Relaxed surfaces of Zr2Ir (Pnma)

Miller indices refer to the conventional cell with roughly a = 6.7 Å, b = 4.5 Å, c = 8.0 Å. A slab's termination, or an adsorbate's site, needn't be the most stable one. Unless it was free, the lattice is the bulk crystal's, which may come from another functional.

A (001) slab (8 Ir and 16 Zr atoms), relaxed in r2SCAN:
24
Lattice="4.5038 0 0 0 6.6568 0 0 0 30.168" pbc="T T F"
Zr 1.126 0.154 7.576
Zr 3.378 4.242 8.207
Ir 3.378 1.584 8.369
Ir 1.126 5.064 9.518
Zr 1.126 2.36 9.647
Zr 3.378 6.647 10.359
Zr 3.378 3.343 11.615
Ir 1.126 1.686 12.345
Zr 1.126 5.636 12.327
Zr 3.378 0.994 13.744
Ir 3.378 4.954 13.712
Zr 1.126 3.277 14.457
Zr 1.126 6.605 15.711
Zr 3.378 4.323 16.424
Ir 3.378 1.626 16.457
Zr 1.126 2.308 17.841
Ir 1.126 5.014 17.823
Zr 3.378 0.014 18.553
Zr 3.378 3.318 19.809
Zr 1.126 5.689 20.522
Ir 1.126 1.736 20.65
Ir 3.378 4.912 21.799
Zr 3.378 0.914 21.961
Zr 1.126 3.482 22.592

A (001) slab with F added as an adsorbate (1 F, 16 Ir and 32 Zr atoms), relaxed in r2SCAN with the first 24 atoms held:
49
Lattice="4.5038 6.6568 0 -4.5038 6.6568 0 0 0 30.168" pbc="T T F"
Zr -3.378 6.811 6.326
Zr 1.126 6.811 6.326
Zr -1.126 4.242 6.957
Zr -1.126 10.899 6.957
Ir -1.126 8.241 7.119
Ir 3.378 8.241 7.119
Ir -3.378 5.064 8.268
Ir 1.126 5.064 8.268
Zr 1.126 2.36 8.397
Zr 1.126 9.017 8.397
Zr -1.126 6.647 9.109
Zr 3.378 6.647 9.109
Zr -1.126 3.343 10.365
Zr -1.126 10 10.365
Ir 1.126 1.686 11.095
Zr -3.378 5.636 11.077
Zr 1.126 5.636 11.077
Ir 1.126 8.343 11.095
Ir -1.126 4.954 12.462
Zr -1.126 7.651 12.494
Zr 3.378 7.651 12.494
Ir -1.126 11.611 12.462
Zr 1.126 3.277 13.207
Zr 1.126 9.934 13.207
Zr -3.379 6.6 14.452
Zr 1.128 6.609 14.462
Zr -1.125 4.321 15.174
Ir -1.118 8.281 15.202
Ir 3.369 8.275 15.212
Zr -1.131 10.975 15.175
Zr 1.12 2.304 16.581
Ir -3.382 5.013 16.552
Ir 1.116 5.012 16.578
Zr 1.132 8.973 16.608
Zr -1.107 6.689 17.294
Zr 3.361 6.661 17.317
Zr -1.108 3.343 18.576
Zr -1.13 9.939 18.563
Zr -3.332 5.685 19.224
Zr 1.104 5.692 19.296
Ir -3.346 8.364 19.354
Ir 1.099 8.384 19.42
Ir -1.103 11.603 20.484
Ir -1.112 4.883 20.593
Zr 3.389 7.582 20.661
Zr -1.173 7.517 20.865
Zr 1.125 10.152 21.317
Zr 1.28 3.369 21.361
F -2.075 8.557 22.507

A (001) slab with F added as an adsorbate (1 F, 16 Ir and 32 Zr atoms), relaxed in r2SCAN with the first 24 atoms held:
49
Lattice="4.5038 6.6568 0 -4.5038 6.6568 0 0 0 30.168" pbc="T T F"
Zr -3.378 6.811 6.326
Zr 1.126 6.811 6.326
Zr -1.126 4.242 6.957
Zr -1.126 10.899 6.957
Ir -1.126 8.241 7.119
Ir 3.378 8.241 7.119
Ir -3.378 5.064 8.268
Ir 1.126 5.064 8.268
Zr 1.126 2.36 8.397
Zr 1.126 9.017 8.397
Zr -1.126 6.647 9.109
Zr 3.378 6.647 9.109
Zr -1.126 3.343 10.365
Zr -1.126 10 10.365
Ir 1.126 1.686 11.095
Zr -3.378 5.636 11.077
Zr 1.126 5.636 11.077
Ir 1.126 8.343 11.095
Ir -1.126 4.954 12.462
Zr -1.126 7.651 12.494
Zr 3.378 7.651 12.494
Ir -1.126 11.611 12.462
Zr 1.126 3.277 13.207
Zr 1.126 9.934 13.207
Zr -3.384 6.606 14.457
Zr 1.132 6.606 14.457
Zr -1.126 4.318 15.175
Ir -1.126 8.283 15.198
Ir 3.378 8.275 15.212
Zr -1.126 10.97 15.173
Zr 1.116 2.303 16.607
Ir -3.373 5.008 16.561
Ir 1.121 5.008 16.561
Zr 1.136 8.959 16.607
Zr -1.126 6.694 17.28
Zr 3.378 6.652 17.32
Zr -1.126 9.949 18.541
Zr -1.126 3.345 18.581
Zr -3.322 5.689 19.252
Zr 1.07 5.689 19.252
Ir -3.294 8.387 19.42
Ir 1.042 8.387 19.42
Ir 3.378 5.035 20.432
Ir -1.126 4.807 20.623
Zr 3.378 7.645 20.657
Zr -1.126 7.463 20.83
Zr 1.339 3.469 21.36
Zr 0.913 10.126 21.36
F -1.126 8.803 22.429

A (001) slab with F added as an adsorbate (1 F, 16 Ir and 32 Zr atoms), relaxed in r2SCAN with the first 24 atoms held:
49
Lattice="4.5038 6.6568 0 -4.5038 6.6568 0 0 0 30.168" pbc="T T F"
Zr -3.378 6.811 6.326
Zr 1.126 6.811 6.326
Zr -1.126 4.242 6.957
Zr -1.126 10.899 6.957
Ir -1.126 8.241 7.119
Ir 3.378 8.241 7.119
Ir -3.378 5.064 8.268
Ir 1.126 5.064 8.268
Zr 1.126 2.36 8.397
Zr 1.126 9.017 8.397
Zr -1.126 6.647 9.109
Zr 3.378 6.647 9.109
Zr -1.126 3.343 10.365
Zr -1.126 10 10.365
Ir 1.126 1.686 11.095
Zr -3.378 5.636 11.077
Zr 1.126 5.636 11.077
Ir 1.126 8.343 11.095
Ir -1.126 4.954 12.462
Zr -1.126 7.651 12.494
Zr 3.378 7.651 12.494
Ir -1.126 11.611 12.462
Zr 1.126 3.277 13.207
Zr 1.126 9.934 13.207
Zr -3.378 6.603 14.457
Zr 1.126 6.606 14.461
Zr -1.121 4.326 15.174
Ir -1.12 8.282 15.206
Ir 3.372 8.282 15.205
Zr -1.131 10.983 15.174
Zr 1.126 2.298 16.59
Ir -3.378 5.027 16.56
Ir 1.126 5.004 16.58
Zr 1.126 8.982 16.587
Zr -1.102 6.683 17.305
Zr 3.354 6.683 17.305
Zr -1.121 3.314 18.565
Zr -1.131 9.972 18.565
Zr -3.378 5.718 19.225
Zr 1.126 5.686 19.281
Ir 1.126 1.718 19.426
Ir 1.126 8.377 19.381
Ir -1.138 4.924 20.524
Ir -1.114 11.581 20.525
Zr -1.114 7.564 20.72
Zr 3.366 7.564 20.721
Zr 1.126 10.14 21.299
Zr 1.126 3.462 21.458
F 1.122 2.709 23.249
